W3MoMn8 (P3m1)

The starting structure is a guess, made by putting other elements into another crystal's structure, and relaxing or resizing it with learned potentials.

Structure relaxed by r2SCAN in the program VASP. Relaxed separately: PBEsol (VASP) and the machine-learned potential MACE-MPA-0.

Computing times, on virtual CPUs of a shared Intel Xeon server
Method | k-points | One run
r2SCAN (VASP) | 7×7×4 | 2.7 min on 8 CPUs
PBEsol (VASP) | 7×7×4 | 2.3 min on 6 CPUs
OFR2 (VASP) | 7×7×4 | 3.1 min on 6 CPUs
SCAN (VASP) | 7×7×4 | 2.5 min on 6 CPUs
MACE-MPA-0 | n/a | 1 s on 1 CPU
One run is the wall time to compute the 12-atom cell from scratch, at fixed geometry with those k-points, plus any analysis of its bands, orbitals and charges, which differs between methods.

The properties listed below are for a state with no moment on Mn. The formation energy's elemental references include antiferromagnetic fcc Mn. Optical values are for the mean permittivity over polarisations, from direct transitions, broadened by 0.1 eV or more, and lack excitons, local fields and phonons. They have a k-mesh of their own (10×10×6), which can leave them a few per cent off. Free electrons have Gaussian fillings of 0.2 eV here, and an assumed damping of 0.1 eV. In tests on known metals, the reflectance of orange or red light was typically 5 points off, but up to 30 in coloured ones such as copper and gold. In tests on known crystals, the index and extinction at 193 nm were typically 0.1 off, and at times 0.6.

The crystal is trigonal, P3m1 (No. 156), with a = 4.677 Å, c = 7.693 Å. Its sites are Mn 1c (2/3, 1/3, 0.430), 1c (2/3, 1/3, 0.930), 3d (0.0108, 0.5054, 0.179), 3d (0.3224, 0.1612, 0.679); Mo 1b (1/3, 2/3, 0.863); W 1a (0, 0, 0.994), 1a (0, 0, 0.365), 1b (1/3, 2/3, 0.493).

Formation energy (eV/atom): r2SCAN gives 0.223, PBEsol gives −0.143, MACE-MPA-0 gives −0.145
Volume per atom (Å³): r2SCAN gives 12.15, PBEsol gives 12.00, MACE-MPA-0 gives 12.56
Reflectance at 589 nm (%): r2SCAN gives 65.0, PBEsol gives 63.6
Refractive index at 589 nm: r2SCAN gives 3.00, PBEsol gives 3.23
Extinction coefficient at 193 nm: r2SCAN gives 2.72, PBEsol gives 2.75
Bulk modulus (GPa): MACE-MPA-0 gives 220

It has no band gap in r2SCAN, and the states at the Fermi level are mainly Mn d. In GPAW, PBEsol gives a reflectance at 589 nm of 57.4% (while in VASP it gives 63.6%) and an extinction coefficient at 193 nm of 2.47 (while in VASP it gives 2.75).

At 0 K, MACE-MPA-0 finds no imaginary vibration in a supercell of 48 atoms. In r2SCAN it is unstable against its elements.